Relaxed structures from a DFT study of an adlayer of Cp on Si-terminated NbSi2(10-12)

They can include metastable forms and reference structures, such as a clean host or a free molecule. Learned potentials proposed many of the starting structures, and made any amorphous part.

A slab (C15H15Nb36Si80), relaxed in rev-vdW-DF2 with the first 60 atoms held:
146
Lattice="14.3393 0 0 -1.4309 14.2677 0 0 0 27.5" pbc="T T F"
Si 10.837 1.617 6
Si 6.56 2.243 6.037
Si -0.275 5.184 6
Si 9.787 5.81 6.037
Si 2.952 8.751 6
Si 13.014 9.377 6.037
Si 6.179 12.318 6
Si 1.902 12.944 6.037
Si 13.782 0.504 6.487
Si 2.67 4.071 6.487
Si 5.897 7.638 6.487
Si 9.124 11.205 6.487
Nb 8.364 0.541 6.881
Si 4.105 1.081 6.863
Nb 11.592 4.108 6.881
Si 7.332 4.648 6.863
Nb 0.479 7.675 6.881
Si 10.559 8.215 6.863
Nb 3.706 11.241 6.881
Si -0.553 11.782 6.863
Nb 0.284 2.986 7.313
Nb 3.511 6.553 7.313
Nb 6.738 10.12 7.313
Nb 9.965 13.687 7.313
Nb 1.702 0.082 7.744
Nb 4.929 3.648 7.744
Nb 8.156 7.215 7.744
Nb 11.384 10.782 7.744
Si 9.119 3.031 7.763
Si 12.346 6.598 7.763
Si 1.234 10.165 7.763
Si 4.461 13.732 7.763
Si 12.238 1.901 8.138
Si 1.126 5.468 8.138
Si 4.353 9.035 8.138
Si 7.58 12.602 8.138
Si 6.803 2.023 8.588
Si 2.526 2.649 8.626
Si 10.03 5.59 8.588
Si 5.753 6.216 8.626
Si 13.257 9.157 8.588
Si 8.981 9.783 8.626
Si 2.145 12.724 8.588
Si 12.208 13.35 8.626
Si 9.748 0.911 9.076
Si 12.975 4.478 9.076
Si 1.863 8.045 9.076
Si 5.09 11.611 9.076
Nb 4.331 0.947 9.47
Si 0.071 1.487 9.451
Nb 7.558 4.514 9.47
Si 3.298 5.054 9.451
Nb 10.785 8.081 9.47
Si 6.525 8.621 9.451
Nb -0.327 11.648 9.47
Si 9.753 12.188 9.451
Nb 10.589 3.393 9.901
Nb -0.523 6.959 9.901
Nb 2.704 10.526 9.901
Nb 5.931 14.093 9.901
Nb 12.007 0.513 10.331
Si 5.083 3.424 10.315
Si 8.297 7.002 10.309
Nb 4.122 7.625 10.308
Si 11.536 10.568 10.315
Nb 7.348 11.2 10.313
Si 0.419 14.125 10.308
Nb 0.907 4.091 10.412
Si 8.211 2.318 10.736
Si 11.417 5.876 10.705
Si 0.339 9.411 10.728
Si 3.574 12.995 10.704
Si 2.796 2.409 11.141
Si 8.187 13.773 11.138
Si 12.884 3.137 11.247
Si 5.963 6.012 11.243
Si 1.75 6.699 11.186
Si 9.174 9.571 11.234
Si 4.955 10.185 11.174
Si 12.435 13.116 11.205
Si 5.739 1.322 11.734
Si 8.93 4.93 11.684
Si 12.188 8.492 11.67
Si 1.048 12.066 11.67
Nb 0.316 1.349 12.023
Nb 3.562 4.941 12.007
Nb 6.765 8.512 12.035
Nb 9.982 12.055 12.029
Si 13.55 5.487 12.102
Si 10.448 1.864 12.234
Si 2.555 9.013 12.2
Si 5.793 12.614 12.259
Nb 3.331 0.21 12.385
Nb 6.561 3.791 12.389
Nb 9.781 7.362 12.382
Nb 13.031 10.913 12.395
Nb 3.288 11.557 12.806
Si 12.401 0.021 12.939
Nb 7.995 0.89 12.932
Nb 11.162 4.469 12.92
Nb 0.067 7.987 12.941
Si 4.406 7.318 12.962
Si 7.584 10.898 12.96
Si 1.61 3.351 13.13
Si 7.409 6.195 13.225
Si 10.653 9.764 13.183
Si -0.472 13.316 13.226
Si 4.106 2.669 13.25
Si 1.37 5.687 13.347
Si 12.64 2.267 13.535
Si 8.864 3.358 13.521
Si 12.049 6.932 13.5
Si 8.173 13.258 13.475
Si 4.908 9.696 13.559
Si 1.008 10.403 13.579
Si 4.14 13.883 13.601
H 13.212 4.96 15.017
H 6.728 2.136 15.243
C 12.479 4.173 15.192
H 2.05 8.133 15.268
C 1.135 8.717 15.345
C 6.932 1.074 15.364
C 12.87 2.748 15.429
C 5.872 0.046 15.521
C -0.152 8.22 15.631
C 1.116 10.187 15.573
H 13.902 2.515 15.717
C 11.165 4.334 15.661
H 10.631 5.278 15.737
C 8.145 0.502 15.75
H 9.098 1.022 15.817
H -0.382 7.169 15.784
H 4.892 0.35 15.907
C 13.359 9.325 16.049
H 1.996 10.687 15.983
C -0.232 10.477 16.059
C 5.125 13.157 16.109
C 11.747 2.172 16.178
C 6.464 13.423 16.208
C 10.745 3.099 16.28
H 12.3 9.25 16.288
H -0.596 11.477 16.286
H 4.641 12.21 16.344
H 11.71 1.136 16.513
H 7.231 12.726 16.545
H 9.768 2.949 16.737

A slab (C15H15Nb36Si80), relaxed in rev-vdW-DF2 with the first 60 atoms held:
146
Lattice="14.3393 0 0 -1.4309 14.2677 0 0 0 27.5" pbc="T T F"
Si 10.837 1.617 6
Si 6.56 2.243 6.037
Si -0.275 5.184 6
Si 9.787 5.81 6.037
Si 2.952 8.751 6
Si 13.014 9.377 6.037
Si 6.179 12.318 6
Si 1.902 12.944 6.037
Si 13.782 0.504 6.487
Si 2.67 4.071 6.487
Si 5.897 7.638 6.487
Si 9.124 11.205 6.487
Nb 8.364 0.541 6.881
Si 4.105 1.081 6.863
Nb 11.592 4.108 6.881
Si 7.332 4.648 6.863
Nb 0.479 7.675 6.881
Si 10.559 8.215 6.863
Nb 3.706 11.241 6.881
Si -0.553 11.782 6.863
Nb 0.284 2.986 7.313
Nb 3.511 6.553 7.313
Nb 6.738 10.12 7.313
Nb 9.965 13.687 7.313
Nb 1.702 0.082 7.744
Nb 4.929 3.648 7.744
Nb 8.156 7.215 7.744
Nb 11.384 10.782 7.744
Si 9.119 3.031 7.763
Si 12.346 6.598 7.763
Si 1.234 10.165 7.763
Si 4.461 13.732 7.763
Si 12.238 1.901 8.138
Si 1.126 5.468 8.138
Si 4.353 9.035 8.138
Si 7.58 12.602 8.138
Si 6.803 2.023 8.588
Si 2.526 2.649 8.626
Si 10.03 5.59 8.588
Si 5.753 6.216 8.626
Si 13.257 9.157 8.588
Si 8.981 9.783 8.626
Si 2.145 12.724 8.588
Si 12.208 13.35 8.626
Si 9.748 0.911 9.076
Si 12.975 4.478 9.076
Si 1.863 8.045 9.076
Si 5.09 11.611 9.076
Nb 4.331 0.947 9.47
Si 0.071 1.487 9.451
Nb 7.558 4.514 9.47
Si 3.298 5.054 9.451
Nb 10.785 8.081 9.47
Si 6.525 8.621 9.451
Nb -0.327 11.648 9.47
Si 9.753 12.188 9.451
Nb 10.589 3.393 9.901
Nb -0.523 6.959 9.901
Nb 2.704 10.526 9.901
Nb 5.931 14.093 9.901
Nb 12.007 0.513 10.344
Si 5.08 3.431 10.316
Si 8.287 6.993 10.31
Nb 4.12 7.626 10.307
Si 11.536 10.568 10.32
Nb 7.347 11.207 10.319
Si 0.416 14.123 10.317
Nb 0.907 4.097 10.419
Si 8.207 2.315 10.72
Si 11.413 5.872 10.709
Si 0.342 9.416 10.733
Si 3.567 13.008 10.712
Si 2.8 2.406 11.133
Si 5.962 6.002 11.241
Si 1.752 6.71 11.193
Si 9.19 9.555 11.193
Si 4.954 10.198 11.18
Si 12.44 13.107 11.192
Si 8.21 13.837 11.211
Si 12.883 3.143 11.26
Si 5.707 1.335 11.691
Si 8.919 4.924 11.691
Si 12.188 8.492 11.668
Si 1.058 12.066 11.682
Nb 0.307 1.344 12.024
Nb 3.558 4.937 12.008
Nb 6.747 8.49 12.033
Nb 9.976 12.055 12.024
Si 13.541 5.493 12.096
Si 10.403 1.886 12.215
Si 2.557 9.041 12.21
Si 5.801 12.564 12.243
Nb 3.322 0.222 12.413
Nb 6.548 3.786 12.398
Nb 9.776 7.36 12.38
Nb 13.035 10.91 12.402
Nb 3.311 11.59 12.837
Nb 7.936 0.895 12.92
Nb 11.152 4.471 12.934
Nb 0.063 8.001 12.946
Si 7.696 10.745 12.922
Si 4.39 7.313 12.961
Si 11.011 14.248 12.969
Si 1.649 3.313 13.134
Si 7.4 6.188 13.229
Si 10.628 9.761 13.185
Si -0.513 13.31 13.237
Si 4.152 2.652 13.254
Si 1.354 5.664 13.329
Si 12.601 2.241 13.525
Si 8.829 3.359 13.539
Si 12.043 6.934 13.495
Si 8.004 12.999 13.53
Si 4.191 13.987 13.516
Si 4.88 9.682 13.56
Si 1.019 10.421 13.621
H 13.282 4.972 14.93
C 12.554 4.198 15.17
C 8.944 0.494 15.268
H 9.586 1.372 15.257
H 2.008 8.115 15.297
C 12.946 2.778 15.411
C 1.092 8.699 15.369
C 8.054 13.374 15.446
C 7.589 0.473 15.645
H 13.994 2.534 15.619
C -0.197 8.198 15.638
C 1.069 10.166 15.613
C 11.273 4.38 15.713
H 6.962 1.355 15.77
H 10.74 5.326 15.782
H -0.426 7.145 15.78
H 9.078 13.242 15.817
H 1.944 10.663 16.037
C 13.309 9.297 16.058
C -0.282 10.449 16.088
C 6.949 12.622 16.054
C 5.841 13.418 16.14
C 11.875 2.229 16.242
H 12.247 9.219 16.285
H -0.648 11.447 16.324
H 7 11.563 16.305
C 10.882 3.165 16.38
H 4.858 13.105 16.49
H 11.854 1.203 16.608
H 9.931 3.023 16.892

A slab (C15H15Nb36Si80), relaxed in rev-vdW-DF2 with the first 60 atoms held:
146
Lattice="14.3393 0 0 -1.4309 14.2677 0 0 0 27.5" pbc="T T F"
Si 10.837 1.617 6
Si 6.56 2.243 6.037
Si -0.275 5.184 6
Si 9.787 5.81 6.037
Si 2.952 8.751 6
Si 13.014 9.377 6.037
Si 6.179 12.318 6
Si 1.902 12.944 6.037
Si 13.782 0.504 6.487
Si 2.67 4.071 6.487
Si 5.897 7.638 6.487
Si 9.124 11.205 6.487
Nb 8.364 0.541 6.881
Si 4.105 1.081 6.863
Nb 11.592 4.108 6.881
Si 7.332 4.648 6.863
Nb 0.479 7.675 6.881
Si 10.559 8.215 6.863
Nb 3.706 11.241 6.881
Si -0.553 11.782 6.863
Nb 0.284 2.986 7.313
Nb 3.511 6.553 7.313
Nb 6.738 10.12 7.313
Nb 9.965 13.687 7.313
Nb 1.702 0.082 7.744
Nb 4.929 3.648 7.744
Nb 8.156 7.215 7.744
Nb 11.384 10.782 7.744
Si 9.119 3.031 7.763
Si 12.346 6.598 7.763
Si 1.234 10.165 7.763
Si 4.461 13.732 7.763
Si 12.238 1.901 8.138
Si 1.126 5.468 8.138
Si 4.353 9.035 8.138
Si 7.58 12.602 8.138
Si 6.803 2.023 8.588
Si 2.526 2.649 8.626
Si 10.03 5.59 8.588
Si 5.753 6.216 8.626
Si 13.257 9.157 8.588
Si 8.981 9.783 8.626
Si 2.145 12.724 8.588
Si 12.208 13.35 8.626
Si 9.748 0.911 9.076
Si 12.975 4.478 9.076
Si 1.863 8.045 9.076
Si 5.09 11.611 9.076
Nb 4.331 0.947 9.47
Si 0.071 1.487 9.451
Nb 7.558 4.514 9.47
Si 3.298 5.054 9.451
Nb 10.785 8.081 9.47
Si 6.525 8.621 9.451
Nb -0.327 11.648 9.47
Si 9.753 12.188 9.451
Nb 10.589 3.393 9.901
Nb -0.523 6.959 9.901
Nb 2.704 10.526 9.901
Nb 5.931 14.093 9.901
Nb 12.005 0.502 10.313
Si 5.079 3.434 10.313
Nb 0.894 4.055 10.303
Si 8.303 6.982 10.313
Nb 4.123 7.632 10.314
Si 11.544 10.579 10.299
Nb 7.349 11.198 10.301
Si 0.434 14.122 10.312
Si 8.217 2.312 10.709
Si 11.445 5.853 10.714
Si 0.349 9.422 10.699
Si 3.563 13.013 10.727
Si 4.957 10.198 11.132
Si 2.73 2.433 11.236
Si 12.865 3.097 11.178
Si 5.95 6.002 11.243
Si 1.732 6.627 11.184
Si 12.44 13.132 11.193
Si 8.169 13.774 11.168
Si 9.152 9.545 11.261
Si 5.714 1.35 11.682
Si 8.942 4.916 11.699
Si 12.127 8.482 11.739
Si 1.079 12.042 11.751
Nb 0.321 1.369 12.022
Nb 3.538 4.948 12.04
Nb 6.766 8.504 12.034
Nb 9.976 12.098 12
Si 10.477 1.839 12.241
Si 13.712 5.408 12.173
Si 2.565 9.046 12.25
Si 5.8 12.597 12.212
Nb 3.358 0.219 12.387
Nb 6.572 3.782 12.393
Nb 13.047 10.915 12.357
Nb 9.785 7.328 12.45
Nb 0.06 7.984 12.808
Si 12.372 0.061 12.916
Nb 7.966 0.885 12.863
Nb 11.199 4.417 12.887
Si 7.617 10.94 12.921
Nb 3.341 11.604 12.919
Si 1.199 3.744 12.95
Si 4.352 7.355 12.962
Si 10.66 9.933 13.149
Si 4.171 2.634 13.209
Si 7.392 6.196 13.215
Si -0.538 13.344 13.225
Si 12.711 2.307 13.538
Si 8.878 3.283 13.506
Si 4.971 9.723 13.484
Si 1.643 6.104 13.582
Si 12.104 6.788 13.552
Si 0.943 10.312 13.604
Si 8.15 13.312 13.57
Si 4.272 14.065 13.573
C 10.522 7.747 14.865
H 9.656 7.088 15.034
C 10.361 9.235 14.985
H 13.025 4.852 15.216
H 2.017 12.897 15.218
C 12.329 4.018 15.273
H 9.354 9.584 15.263
C 2.256 11.845 15.353
C 12.801 2.613 15.468
C 11.84 7.406 15.468
C 1.232 10.781 15.517
C 10.966 4.063 15.631
H 10.366 4.963 15.745
H 13.822 2.431 15.823
C 11.512 9.684 15.8
C 3.487 11.325 15.757
H 4.417 11.886 15.833
H 0.241 11.06 15.895
C 12.362 8.655 16.036
C 11.658 1.914 16.06
C 10.585 2.759 16.127
H 11.962 6.488 16.056
C 1.955 9.659 16.127
H 11.679 10.728 16.07
C 3.282 9.977 16.232
H 11.655 0.854 16.312
H 1.51 8.693 16.361
H 9.581 2.491 16.454
H 13.305 8.718 16.579
H 4.071 9.314 16.585

A slab (C15H15Nb36Si80), relaxed in rev-vdW-DF2 with the first 60 atoms held:
146
Lattice="14.3393 0 0 -1.4309 14.2677 0 0 0 27.5" pbc="T T F"
Si 10.837 1.617 6
Si 6.56 2.243 6.037
Si -0.275 5.184 6
Si 9.787 5.81 6.037
Si 2.952 8.751 6
Si 13.014 9.377 6.037
Si 6.179 12.318 6
Si 1.902 12.944 6.037
Si 13.782 0.504 6.487
Si 2.67 4.071 6.487
Si 5.897 7.638 6.487
Si 9.124 11.205 6.487
Nb 8.364 0.541 6.881
Si 4.105 1.081 6.863
Nb 11.592 4.108 6.881
Si 7.332 4.648 6.863
Nb 0.479 7.675 6.881
Si 10.559 8.215 6.863
Nb 3.706 11.241 6.881
Si -0.553 11.782 6.863
Nb 0.284 2.986 7.313
Nb 3.511 6.553 7.313
Nb 6.738 10.12 7.313
Nb 9.965 13.687 7.313
Nb 1.702 0.082 7.744
Nb 4.929 3.648 7.744
Nb 8.156 7.215 7.744
Nb 11.384 10.782 7.744
Si 9.119 3.031 7.763
Si 12.346 6.598 7.763
Si 1.234 10.165 7.763
Si 4.461 13.732 7.763
Si 12.238 1.901 8.138
Si 1.126 5.468 8.138
Si 4.353 9.035 8.138
Si 7.58 12.602 8.138
Si 6.803 2.023 8.588
Si 2.526 2.649 8.626
Si 10.03 5.59 8.588
Si 5.753 6.216 8.626
Si 13.257 9.157 8.588
Si 8.981 9.783 8.626
Si 2.145 12.724 8.588
Si 12.208 13.35 8.626
Si 9.748 0.911 9.076
Si 12.975 4.478 9.076
Si 1.863 8.045 9.076
Si 5.09 11.611 9.076
Nb 4.331 0.947 9.47
Si 0.071 1.487 9.451
Nb 7.558 4.514 9.47
Si 3.298 5.054 9.451
Nb 10.785 8.081 9.47
Si 6.525 8.621 9.451
Nb -0.327 11.648 9.47
Si 9.753 12.188 9.451
Nb 10.589 3.393 9.901
Nb -0.523 6.959 9.901
Nb 2.704 10.526 9.901
Nb 5.931 14.093 9.901
Nb 12.006 0.506 10.318
Si 5.072 3.43 10.315
Nb 0.892 4.06 10.306
Si 8.304 6.987 10.31
Nb 4.121 7.639 10.319
Si 11.55 10.586 10.329
Nb 7.34 11.197 10.295
Si 0.422 14.124 10.317
Si 8.216 2.307 10.714
Si 11.455 5.868 10.71
Si 0.323 9.445 10.722
Si 3.564 13.008 10.716
Si 2.724 2.423 11.239
Si 12.859 3.123 11.202
Si 5.971 5.994 11.23
Si 1.725 6.634 11.18
Si 4.977 10.255 11.197
Si 12.421 13.118 11.22
Si 8.172 13.769 11.167
Si 9.144 9.56 11.252
Si 5.713 1.348 11.676
Si 8.936 4.895 11.698
Si 12.16 8.487 11.717
Si 1.054 12.03 11.705
Nb 0.306 1.375 12.023
Nb 3.524 4.924 12.032
Nb 6.765 8.504 12.031
Nb 9.966 12.072 12.011
Si 10.469 1.867 12.239
Si 13.683 5.457 12.186
Si 2.594 8.993 12.235
Si 5.794 12.602 12.197
Nb 3.349 0.213 12.397
Nb 6.561 3.78 12.4
Nb 9.802 7.329 12.361
Nb 13.014 10.922 12.454
Si 12.312 0.073 12.924
Nb 7.961 0.879 12.87
Si 1.174 3.746 12.947
Nb 11.18 4.453 12.913
Si 4.425 7.215 12.922
Nb 0.084 7.995 12.864
Si 7.62 10.917 12.919
Nb 3.304 11.598 12.917
Si 4.179 2.625 13.206
Si 7.453 6.196 13.211
Si 10.617 9.826 13.246
Si -0.446 13.359 13.186
Si 12.704 2.318 13.548
Si 8.859 3.288 13.525
Si 12.128 6.871 13.538
Si 4.83 9.461 13.543
Si 1.013 10.397 13.517
Si 1.641 6.095 13.564
Si 8.144 13.297 13.556
Si 4.236 14.064 13.559
H 13.018 4.967 15.205
H 5.143 12.113 15.204
C 12.333 4.122 15.268
H 12.848 9.282 15.255
C 10.63 9.775 15.27
C 12.082 10.047 15.328
C 4.464 11.263 15.272
C 12.801 2.712 15.466
C 4.938 9.854 15.459
H 10.235 8.809 15.596
C 10.983 4.177 15.653
H 10.395 5.089 15.743
C 10.001 11.026 15.689
C 3.117 11.309 15.667
C 12.261 11.384 15.667
H 13.824 2.533 15.815
H 5.963 9.673 15.802
H 8.926 11.171 15.781
H -1.119 11.877 15.806
H 2.525 12.218 15.761
C 10.977 11.978 15.886
C 11.666 2.032 16.102
C 3.811 9.162 16.095
H 10.805 13.021 16.143
C 10.6 2.886 16.178
C 2.743 10.012 16.184
H 11.661 0.979 16.379
H 3.815 8.105 16.358
H 9.604 2.632 16.537
H 1.75 9.751 16.548

A slab (C20H20Nb36Si80), relaxed in rev-vdW-DF2 with the first 60 atoms held:
156
Lattice="14.3393 0 0 -1.4309 14.2677 0 0 0 27.5" pbc="T T F"
Si 10.837 1.617 6
Si 6.56 2.243 6.037
Si -0.275 5.184 6
Si 9.787 5.81 6.037
Si 2.952 8.751 6
Si 13.014 9.377 6.037
Si 6.179 12.318 6
Si 1.902 12.944 6.037
Si 13.782 0.504 6.487
Si 2.67 4.071 6.487
Si 5.897 7.638 6.487
Si 9.124 11.205 6.487
Nb 8.364 0.541 6.881
Si 4.105 1.081 6.863
Nb 11.592 4.108 6.881
Si 7.332 4.648 6.863
Nb 0.479 7.675 6.881
Si 10.559 8.215 6.863
Nb 3.706 11.241 6.881
Si -0.553 11.782 6.863
Nb 0.284 2.986 7.313
Nb 3.511 6.553 7.313
Nb 6.738 10.12 7.313
Nb 9.965 13.687 7.313
Nb 1.702 0.082 7.744
Nb 4.929 3.648 7.744
Nb 8.156 7.215 7.744
Nb 11.384 10.782 7.744
Si 9.119 3.031 7.763
Si 12.346 6.598 7.763
Si 1.234 10.165 7.763
Si 4.461 13.732 7.763
Si 12.238 1.901 8.138
Si 1.126 5.468 8.138
Si 4.353 9.035 8.138
Si 7.58 12.602 8.138
Si 6.803 2.023 8.588
Si 2.526 2.649 8.626
Si 10.03 5.59 8.588
Si 5.753 6.216 8.626
Si 13.257 9.157 8.588
Si 8.981 9.783 8.626
Si 2.145 12.724 8.588
Si 12.208 13.35 8.626
Si 9.748 0.911 9.076
Si 12.975 4.478 9.076
Si 1.863 8.045 9.076
Si 5.09 11.611 9.076
Nb 4.331 0.947 9.47
Si 0.071 1.487 9.451
Nb 7.558 4.514 9.47
Si 3.298 5.054 9.451
Nb 10.785 8.081 9.47
Si 6.525 8.621 9.451
Nb -0.327 11.648 9.47
Si 9.753 12.188 9.451
Nb 10.589 3.393 9.901
Nb -0.523 6.959 9.901
Nb 2.704 10.526 9.901
Nb 5.931 14.093 9.901
Nb 12.012 0.508 10.334
Si 5.087 3.419 10.33
Si 8.298 7.008 10.304
Nb 4.123 7.626 10.304
Si 11.543 10.569 10.315
Si 0.414 14.122 10.308
Nb 0.902 4.092 10.405
Nb 7.355 11.221 10.396
Si 8.207 2.321 10.732
Si 11.419 5.868 10.701
Si 0.335 9.414 10.726
Si 3.544 12.996 10.698
Si 2.782 2.401 11.129
Si 9.237 9.549 11.131
Si 8.22 13.825 11.15
Si 12.88 3.141 11.241
Si 1.745 6.7 11.185
Si 4.96 10.216 11.204
Si 12.453 13.114 11.196
Si 5.938 5.995 11.277
Si 5.749 1.315 11.739
Si 8.9 4.929 11.727
Si 12.202 8.486 11.659
Si 1.036 12.064 11.675
Nb 0.313 1.345 12.017
Nb 3.542 4.939 12.001
Nb 6.75 8.518 12.012
Nb 10.011 12.044 12.007
Si 13.547 5.486 12.1
Si 10.485 1.808 12.228
Si 2.543 9.02 12.189
Si 5.656 12.611 12.152
Nb 3.32 0.203 12.39
Nb 6.52 3.781 12.437
Nb 9.796 7.367 12.362
Nb 13.024 10.91 12.4
Nb 3.264 11.556 12.821
Nb 7.988 0.84 12.899
Nb 11.15 4.473 12.926
Nb 0.066 7.989 12.94
Si 4.365 7.301 12.96
Si 11.023 14.237 12.971
Si 1.589 3.349 13.125
Si 8.028 10.503 13.115
Si 4.064 2.627 13.226
Si 7.466 6.319 13.211
Si 10.6 9.768 13.217
Si -0.475 13.316 13.245
Si 1.364 5.684 13.347
Si 7.831 12.835 13.292
Si 8.924 3.214 13.435
Si 12.639 2.242 13.51
Si 12.05 6.932 13.495
Si 4.83 9.631 13.561
Si 0.988 10.398 13.584
Si 4.12 13.889 13.617
H 6.486 3.575 14.889
C 6.246 4.616 15.132
H 13.164 4.951 15.053
C 7.216 5.734 15.123
C 12.446 4.144 15.2
H 2.069 8.126 15.235
C 1.151 8.705 15.335
C 7.239 0.863 15.374
H 7.204 1.946 15.436
C 12.86 2.724 15.408
H 8.263 5.52 15.387
C 4.609 14.263 15.525
C -0.129 8.197 15.634
C 1.128 10.172 15.579
C 8.373 0.09 15.657
H 9.39 0.471 15.726
H 13.895 2.501 15.695
C 11.122 4.266 15.65
C 5.074 5.058 15.704
H 10.58 5.206 15.747
H 4.155 4.481 15.801
C 6.523 6.829 15.8
H -0.353 7.144 15.777
H 5.137 0.42 15.979
H 6.946 7.822 15.951
H 2.013 10.674 15.978
C 5.139 12.987 16.019
C 11.739 2.108 16.128
C 5.243 6.423 16.108
C 13.385 9.294 16.078
C -0.212 10.449 16.089
C 6.508 13.039 16.056
C 10.714 3.008 16.231
H 4.529 12.108 16.227
H 12.328 9.211 16.329
H -0.578 11.446 16.33
H 7.171 12.216 16.319
H 11.721 1.063 16.437
H 4.474 7.038 16.575
H 9.728 2.815 16.654

A slab (C20H20Nb36Si80), relaxed in rev-vdW-DF2 with the first 60 atoms held:
156
Lattice="14.3393 0 0 -1.4309 14.2677 0 0 0 27.5" pbc="T T F"
Si 10.837 1.617 6
Si 6.56 2.243 6.037
Si -0.275 5.184 6
Si 9.787 5.81 6.037
Si 2.952 8.751 6
Si 13.014 9.377 6.037
Si 6.179 12.318 6
Si 1.902 12.944 6.037
Si 13.782 0.504 6.487
Si 2.67 4.071 6.487
Si 5.897 7.638 6.487
Si 9.124 11.205 6.487
Nb 8.364 0.541 6.881
Si 4.105 1.081 6.863
Nb 11.592 4.108 6.881
Si 7.332 4.648 6.863
Nb 0.479 7.675 6.881
Si 10.559 8.215 6.863
Nb 3.706 11.241 6.881
Si -0.553 11.782 6.863
Nb 0.284 2.986 7.313
Nb 3.511 6.553 7.313
Nb 6.738 10.12 7.313
Nb 9.965 13.687 7.313
Nb 1.702 0.082 7.744
Nb 4.929 3.648 7.744
Nb 8.156 7.215 7.744
Nb 11.384 10.782 7.744
Si 9.119 3.031 7.763
Si 12.346 6.598 7.763
Si 1.234 10.165 7.763
Si 4.461 13.732 7.763
Si 12.238 1.901 8.138
Si 1.126 5.468 8.138
Si 4.353 9.035 8.138
Si 7.58 12.602 8.138
Si 6.803 2.023 8.588
Si 2.526 2.649 8.626
Si 10.03 5.59 8.588
Si 5.753 6.216 8.626
Si 13.257 9.157 8.588
Si 8.981 9.783 8.626
Si 2.145 12.724 8.588
Si 12.208 13.35 8.626
Si 9.748 0.911 9.076
Si 12.975 4.478 9.076
Si 1.863 8.045 9.076
Si 5.09 11.611 9.076
Nb 4.331 0.947 9.47
Si 0.071 1.487 9.451
Nb 7.558 4.514 9.47
Si 3.298 5.054 9.451
Nb 10.785 8.081 9.47
Si 6.525 8.621 9.451
Nb -0.327 11.648 9.47
Si 9.753 12.188 9.451
Nb 10.589 3.393 9.901
Nb -0.523 6.959 9.901
Nb 2.704 10.526 9.901
Nb 5.931 14.093 9.901
Nb 12.004 0.498 10.305
Si 5.078 3.43 10.312
Nb 0.891 4.069 10.32
Si 8.3 6.997 10.316
Nb 4.12 7.641 10.342
Si 11.52 10.554 10.305
Nb 7.345 11.215 10.334
Si 0.42 14.148 10.306
Si 8.225 2.307 10.725
Si 11.436 5.876 10.717
Si 0.329 9.441 10.71
Si 3.558 13.002 10.718
Si 2.757 2.422 11.184
Si 12.836 3.076 11.183
Si 5.987 5.975 11.172
Si 1.761 6.706 11.219
Si 9.202 9.56 11.215
Si 4.977 10.273 11.233
Si 8.208 13.837 11.218
Si 12.384 13.132 11.262
Si 5.731 1.357 11.669
Si 8.941 4.918 11.666
Si 12.144 8.469 11.701
Si 1.036 12.052 11.715
Nb 0.296 1.377 12.01
Nb 3.528 4.916 12.02
Nb 6.748 8.488 12.024
Nb 9.988 12.074 12.026
Si 10.453 1.91 12.175
Si 13.674 5.431 12.217
Si 2.514 9.027 12.201
Si 5.769 12.606 12.196
Nb 13.006 10.899 12.347
Nb 3.349 0.222 12.355
Nb 6.567 3.786 12.392
Nb 9.773 7.351 12.406
Nb 7.964 0.916 12.948
Si 1.313 3.554 12.942
Nb 11.182 4.439 12.874
Nb 0.041 8.017 12.909
Si 7.694 10.762 12.938
Nb 3.276 11.62 12.941
Si 12.337 0.171 12.952
Si 4.587 7.086 12.977
Si 4.173 2.607 13.213
Si 7.372 6.19 13.218
Si 10.64 9.769 13.224
Si -0.477 13.405 13.256
Si 1.508 5.822 13.507
Si 12.066 6.845 13.513
Si 4.685 9.357 13.507
Si 0.943 10.456 13.524
Si 8.026 13.012 13.549
Si 4.186 14.091 13.526
Si 12.768 2.552 13.566
Si 8.877 3.389 13.553
H 10.08 1.438 14.998
H 5.274 12.052 14.97
C 9.361 0.647 15.215
C 1.062 7.59 15.237
H 1.729 8.447 15.214
C 4.562 11.261 15.188
C -0.624 13.375 15.251
C 1.561 6.19 15.425
C 4.977 9.848 15.415
H 11.749 12.261 15.521
H 0.082 12.564 15.498
C 8.33 13.496 15.454
H 2.125 0.939 15.584
C -0.293 7.614 15.62
H 6.029 9.615 15.617
C 1.156 0.466 15.737
C 8.074 0.816 15.748
H 13.448 8.515 15.741
C 12.315 13.177 15.689
H 9.376 13.251 15.662
H 7.535 1.76 15.81
H 2.582 6.028 15.792
C 3.289 11.426 15.751
H 2.75 12.368 15.826
C 0.436 5.476 16.042
C 13.692 6.305 16.129
C 3.923 9.279 16.249
C 13.313 0.052 16.304
C 0.054 1.018 16.325
H 0.455 4.417 16.298
C 7.258 12.937 16.272
C 2.921 10.202 16.413
C 6.256 13.865 16.407
H 12.702 6.025 16.485
H 3.919 8.251 16.611
H 7.24 11.91 16.634
H 12.321 0.228 16.72
H -0.017 2.02 16.747
H 1.98 10.042 16.939
H 5.299 13.706 16.901
